Relaxed crystal structures

GdBi5Ge6Te15 (P31m), relaxed in r2SCAN+rVV10:
{"group": "P31m", "cell": {"a": 7.457, "c": 17.507}, "sites": [["Gd", "1a", 0, 0, 0.3025], ["Bi", "2b", "1/3", "2/3", 0.3168], ["Bi", "1a", 0, 0, 0.6864], ["Bi", "2b", "1/3", "2/3", 0.6885], ["Ge", "3c", 0.3236, 0, 0.0955], ["Ge", "3c", 0.658, 0, 0.9026], ["Te", "1a", 0, 0, 0.0005], ["Te", "2b", "1/3", "2/3", 0], ["Te", "3c", 0.6718, 0, 0.1921], ["Te", "3c", 0.3285, 0, 0.4114], ["Te", "3c", 0.667, 0, 0.5879], ["Te", "3c", 0.3333, 0, 0.8094]]}

EuBi6Ge5Te15 (P31m), relaxed in r2SCAN+rVV10:
{"group": "P31m", "cell": {"a": 7.53, "c": 17.517}, "sites": [["Eu", "1a", 0, 0, 0.0968], ["Ge", "2b", "1/3", "2/3", 0.098], ["Te", "3c", 0.6501, 0, 0.9962], ["Te", "3c", 0.3496, 0, 0.1975], ["Bi", "3c", 0.6715, 0, 0.3172], ["Te", "1a", 0, 0, 0.4186], ["Te", "2b", "1/3", "2/3", 0.4147], ["Te", "3c", 0.3337, 0, 0.5881], ["Bi", "3c", 0.6683, 0, 0.6871], ["Te", "1a", 0, 0, 0.805], ["Te", "2b", "1/3", "2/3", 0.8072], ["Ge", "3c", 0.3328, 0, 0.8996]]}

GdBi4CrGe6Te15 (P3), relaxed in r2SCAN+rVV10:
{"group": "P3", "cell": {"a": 7.399, "c": 17.304}, "sites": [["Gd", "1a", 0, 0, 0.3079], ["Cr", "1b", "1/3", "2/3", 0.3005], ["Bi", "1c", "2/3", "1/3", 0.3182], ["Bi", "1a", 0, 0, 0.683], ["Bi", "1b", "1/3", "2/3", 0.6779], ["Bi", "1c", "2/3", "1/3", 0.6842], ["Ge", "3d", 0.3289, -0.0117, 0.0968], ["Ge", "3d", 0.6754, 0.0137, 0.9007], ["Te", "1a", 0, 0, 0.0032], ["Te", "1b", "1/3", "2/3", 0.0032], ["Te", "1c", "2/3", "1/3", 0.0009], ["Te", "3d", 0.6464, 0.972, 0.2], ["Te", "3d", 0.3334, 0.9621, 0.4], ["Te", "3d", 0.671, 0.0042, 0.5804], ["Te", "3d", 0.3337, -0.0023, 0.8077]]}

GdBi6Ge5SbTe14 (Cm), relaxed in r2SCAN+rVV10:
{"group": "Cm", "cell": {"a": 7.585, "b": 12.989, "c": 17.448, "beta": 90.36}, "sites": [["Gd", "2a", 0.0065, 0, 0.0976], ["Ge", "4b", -0.036, 0.3403, 0.1053], ["Te", "2a", 0.6668, 0, 0.9968], ["Te", "4b", 0.6765, 0.3334, 0.9983], ["Sb", "2a", 0.3421, 0, 0.1984], ["Te", "4b", 0.833, 0.1714, 0.1955], ["Bi", "2a", 0.6496, 0, 0.3152], ["Bi", "4b", 0.6541, 0.3369, 0.3179], ["Te", "2a", 0.0012, 0, 0.4181], ["Te", "4b", -0.0011, 0.3336, 0.4152], ["Te", "2a", 0.3348, 0, 0.5866], ["Te", "4b", 0.835, 0.1669, 0.5867], ["Bi", "2a", 0.6549, 0, 0.6878], ["Bi", "4b", 0.6597, 0.3316, 0.6851], ["Te", "2a", 1.0013, 0, 0.8071], ["Te", "4b", 1.0064, 0.3333, 0.8052], ["Ge", "2a", 0.311, 0, 0.9063], ["Ge", "4b", 0.8121, 0.1571, 0.8979]]}

GdBi8Ge7SbTe19 (Cm), relaxed in r2SCAN+rVV10:
{"group": "Cm", "cell": {"a": 15.168, "b": 8.636, "c": 17.448, "beta": 90.45}, "sites": [["Gd", "2a", 0.0044, 0, 0.0963], ["Ge", "2a", 0.4817, 0, 0.1001], ["Ge", "4b", 0.2311, 0.2384, 0.1041], ["Te", "2a", 0.3351, 0, 0.9999], ["Te", "2a", 0.8339, 0, 0.9972], ["Te", "4b", 0.587, 0.2474, 0.9973], ["Sb", "2a", 0.1707, 0, 0.1988], ["Te", "2a", 0.6684, 0, 0.193], ["Te", "4b", 0.4165, 0.2444, 0.1945], ["Bi", "2a", 0.3254, 0, 0.3174], ["Bi", "2a", 0.8247, 0, 0.3152], ["Bi", "4b", 0.5767, 0.2496, 0.3149], ["Te", "2a", -0.0007, 0, 0.4134], ["Te", "2a", 0.5025, 0, 0.4162], ["Te", "4b", 0.2486, 0.2517, 0.4152], ["Te", "2a", 0.168, 0, 0.5854], ["Te", "2a", 0.6674, 0, 0.5871], ["Te", "4b", 0.4188, 0.2522, 0.5852], ["Bi", "2a", 0.3322, 0, 0.6795], ["Bi", "2a", 0.8285, 0, 0.686], ["Bi", "4b", 0.5791, 0.2494, 0.6879], ["Te", "2a", 0.0023, 0, 0.8064], ["Te", "2a", 0.5043, 0, 0.8033], ["Te", "4b", 0.2529, 0.2491, 0.8056], ["Ge", "2a", 0.1511, 0, 0.9035], ["Ge", "2a", 0.6657, 0, 0.8867], ["Ge", "4b", 0.4026, 0.2555, 0.9067]]}

GdBi6InGe4Te15 (P3), relaxed in r2SCAN+rVV10:
{"group": "P3", "cell": {"a": 7.557, "c": 17.569}, "sites": [["Gd", "1a", 0, 0, 0.0989], ["In", "1b", "1/3", "2/3", 0.0978], ["Ge", "1c", "2/3", "1/3", 0.097], ["Te", "3d", 0.6778, 0.0161, 0.995], ["Te", "3d", 0.3409, 0.0139, 0.2002], ["Bi", "3d", 0.6679, -0.0025, 0.3193], ["Te", "1a", 0, 0, 0.4178], ["Te", "1b", "1/3", "2/3", 0.419], ["Te", "1c", "2/3", "1/3", 0.4154], ["Te", "3d", 0.3331, 0.0004, 0.5878], ["Bi", "3d", 0.6586, -0.0064, 0.686], ["Te", "1a", 0, 0, 0.8066], ["Te", "1b", "1/3", "2/3", 0.8022], ["Te", "1c", "2/3", "1/3", 0.807], ["Ge", "3d", 0.3282, 0.0089, 0.898]]}

GdBi5MnGe5Te15 (Cm), relaxed in r2SCAN+rVV10:
{"group": "Cm", "cell": {"a": 7.467, "b": 12.933, "c": 17.471, "beta": 90.46}, "sites": [["Gd", "2a", 0.0138, 0, 0.0999], ["Ge", "4b", 0.9879, 0.3269, 0.1026], ["Te", "2a", 0.672, 0, 0.9979], ["Te", "4b", 0.6728, 0.3305, 0.9981], ["Te", "2a", 0.3645, 0, 0.1979], ["Te", "4b", 0.8269, 0.1672, 0.1957], ["Mn", "2a", 0.6542, 0, 0.3155], ["Bi", "4b", 0.6601, 0.3335, 0.3203], ["Te", "2a", 0.9718, 0, 0.406], ["Te", "4b", 0.0082, 0.342, 0.4086], ["Te", "2a", 0.3279, 0, 0.5841], ["Te", "4b", 0.8302, 0.1668, 0.5839], ["Bi", "2a", 0.6572, 0, 0.685], ["Bi", "4b", 0.6612, 0.3317, 0.6832], ["Te", "2a", 0.0017, 0, 0.806], ["Te", "4b", 0.0016, 0.3346, 0.8057], ["Ge", "2a", 0.3254, 0, 0.899], ["Ge", "4b", 0.8237, 0.1583, 0.8997]]}

GdBi7MnGe7Te20 (Cm), relaxed in r2SCAN+rVV10:
{"group": "Cm", "cell": {"a": 14.962, "b": 8.608, "c": 17.442, "beta": 90.19}, "sites": [["Gd", "2a", 0.0018, 0, 0.1037], ["Ge", "2a", 0.4859, 0, 0.0998], ["Ge", "4b", 0.244, 0.2528, 0.1002], ["Te", "2a", 0.3347, 0, -0.0017], ["Te", "2a", 0.8337, 0, 0.9992], ["Te", "4b", 0.585, 0.2498, 0.9994], ["Te", "2a", 0.1783, 0, 0.1971], ["Te", "2a", 0.6683, 0, 0.1923], ["Te", "4b", 0.4125, 0.2347, 0.1971], ["Mn", "2a", 0.3341, 0, 0.3121], ["Bi", "2a", 0.8276, 0, 0.3172], ["Bi", "4b", 0.5831, 0.2482, 0.3188], ["Te", "2a", 0.0006, 0, 0.4158], ["Te", "2a", 0.4915, 0, 0.4075], ["Te", "4b", 0.2556, 0.2355, 0.407], ["Te", "2a", 0.1662, 0, 0.5842], ["Te", "2a", 0.6657, 0, 0.585], ["Te", "4b", 0.4164, 0.2517, 0.5843], ["Bi", "2a", 0.3321, 0, 0.6809], ["Bi", "2a", 0.828, 0, 0.6863], ["Bi", "4b", 0.5801, 0.2505, 0.6855], ["Te", "2a", 0.0003, 0, 0.8066], ["Te", "2a", 0.5005, 0, 0.806], ["Te", "4b", 0.251, 0.2493, 0.8065], ["Ge", "2a", 0.153, 0, 0.9054], ["Ge", "2a", 0.666, 0, 0.8908], ["Ge", "4b", 0.4092, 0.2481, 0.9034]]}
